Relaxed structures: AlN/In0.1875Al0.6875Ga0.125N on Al0.5625Ga0.4375N(10−10)

Each layer is strained to the substrate's lattice, and an alloy is one quasirandom cell.

Bulk In0.1875Al0.6875Ga0.125N, strained in its (10-10) plane (11 Al, 2 Ga, 3 In and 16 N atoms), relaxed in r2SCAN+rVV10:
32
Lattice="10.124 0 0 0 6.274 0 0 -3.137 5.5949" pbc="T T T"
N 5.892 1.461 0.876
Al 8.852 1.541 0.949
In 3.79 1.552 0.948
N 0.67 4.711 0.897
Al 3.686 4.722 0.941
Al 8.907 4.71 0.914
N 5.575 4.851 0.883
N 0.611 1.553 1.072
Al 6.359 -0.019 1.848
Al 1.202 -0.012 1.895
N 8.254 -0.04 1.87
Al 1.192 3.14 1.89
N 8.461 3.147 1.878
In 6.359 3.199 1.888
N 3.071 -0.119 1.977
N 3.093 3.255 1.961
N 5.715 0.015 3.647
N 0.549 0.14 3.641
Al 3.798 0.012 3.705
Al 8.816 0.017 3.709
N 0.609 3.001 3.664
Al 3.744 3.126 3.732
Al 8.881 3.102 3.731
N 5.615 3.128 3.825
N 3.298 -1.552 4.528
Ga 6.359 -1.57 4.633
Al 1.241 1.558 4.647
N 8.345 -1.58 4.66
In 1.207 -1.55 4.663
N 3.152 1.553 4.672
Ga 6.298 1.574 4.685
N 8.261 1.564 4.691

A superlattice of the two layers (54 Al, 4 Ga, 6 In and 64 N atoms), relaxed in r2SCAN:
128
Lattice="10.124 0 0 0 6.274 0 0 0 21.8471" pbc="T T T"
N 0.646 4.699 0.842
Al 3.752 4.696 0.85
Al 8.848 4.699 0.837
Al 3.819 1.57 0.904
N 5.721 1.577 0.947
Al 8.806 1.564 0.882
N 5.665 4.686 0.92
N 0.559 1.565 1.067
N 8.219 3.15 1.746
N 3.158 6.27 1.743
N 8.216 6.251 1.741
Al 1.237 3.15 1.8
N 3.152 3.134 1.753
Al 6.314 3.146 1.793
Al 1.239 6.253 1.793
Al 6.309 6.256 1.773
Al 3.771 3.137 3.545
Al 8.837 3.14 3.547
Al 3.772 6.27 3.541
Al 8.835 6.266 3.544
N 0.627 3.15 3.583
N 5.689 3.136 3.569
N 0.627 6.256 3.579
N 5.691 6.27 3.56
Al 1.239 1.566 4.441
N 3.159 1.566 4.419
Al 6.306 1.567 4.436
N 8.226 1.566 4.427
N 3.16 4.704 4.413
Al 6.306 4.703 4.438
N 8.219 4.703 4.432
Al 1.244 4.704 4.458
N 0.633 1.57 6.238
Al 3.771 1.569 6.213
N 5.693 1.572 6.224
Al 8.839 1.569 6.229
N 0.625 4.704 6.238
Al 3.779 4.705 6.194
N 5.695 4.702 6.222
Al 8.836 4.703 6.226
Al 1.244 3.143 7.114
Al 6.305 3.14 7.109
N 8.222 3.138 7.117
N 3.164 3.153 7.074
Al 1.242 6.268 7.11
N 3.159 6.259 7.067
Al 6.309 6.272 7.085
N 8.225 6.272 7.11
Al 3.776 6.259 8.849
N 5.697 0.004 8.858
N 5.702 3.141 8.911
Al 8.84 3.15 8.915
N 0.622 3.158 8.905
Al 3.776 3.159 8.862
N 0.621 6.256 8.898
Al 8.842 6.262 8.907
N 3.094 1.57 9.578
Al 6.361 1.548 9.733
Al 1.213 1.568 9.745
N 8.273 1.567 9.798
Al 1.248 4.711 9.805
N 3.164 4.712 9.804
Al 6.293 4.736 9.779
N 8.221 4.708 9.833
N 5.854 1.435 11.498
N 5.616 4.855 11.528
Al 8.9 1.546 11.608
N 0.691 1.559 11.564
In 3.75 1.556 11.575
N 0.664 4.721 11.611
Al 3.725 4.732 11.642
Al 8.904 4.718 11.622
Al 1.22 0.013 12.53
Al 1.211 3.132 12.521
In 6.365 3.168 12.517
Al 6.364 6.264 12.509
N 8.267 6.26 12.546
N 8.477 3.132 12.551
N 3.114 3.256 12.631
N 3.087 6.166 12.655
N 5.73 0.017 14.311
N 0.564 0.161 14.278
N 0.626 2.992 14.3
Al 3.817 0.017 14.378
Al 8.831 0.028 14.372
Al 3.767 3.128 14.401
Al 8.896 3.101 14.392
N 5.64 3.131 14.471
N 3.316 4.724 15.206
Al 1.26 1.563 15.3
N 3.169 1.558 15.342
Ga 6.314 1.576 15.345
N 8.274 1.569 15.349
In 1.22 4.729 15.29
Ga 6.373 4.706 15.294
N 8.365 4.698 15.314
N 0.681 1.574 17.138
N 5.593 1.706 17.14
N 5.895 4.603 17.135
Al 3.706 1.585 17.202
Al 8.917 1.574 17.154
In 3.79 4.691 17.231
Al 8.871 4.683 17.191
N 0.637 4.694 17.311
Al 1.208 0.012 18.136
N 8.471 0.013 18.111
Al 1.215 3.119 18.135
Al 6.371 3.116 18.093
N 8.267 3.1 18.098
N 3.11 0.135 18.245
In 6.365 0.06 18.17
N 3.081 3.001 18.252
N 5.715 3.139 19.885
Al 8.822 3.144 19.928
N 0.562 3.254 19.881
N 0.622 6.16 19.91
Al 3.757 0.008 20.023
Al 3.808 3.123 19.98
Al 8.887 6.252 19.957
N 5.625 6.26 20.121
In 1.256 1.589 20.933
N 3.368 1.585 20.948
Ga 6.316 1.585 20.935
N 8.307 1.56 20.873
Al 1.245 4.691 20.861
N 3.16 4.685 20.881
Ga 6.318 4.677 20.93
N 8.27 4.701 20.868
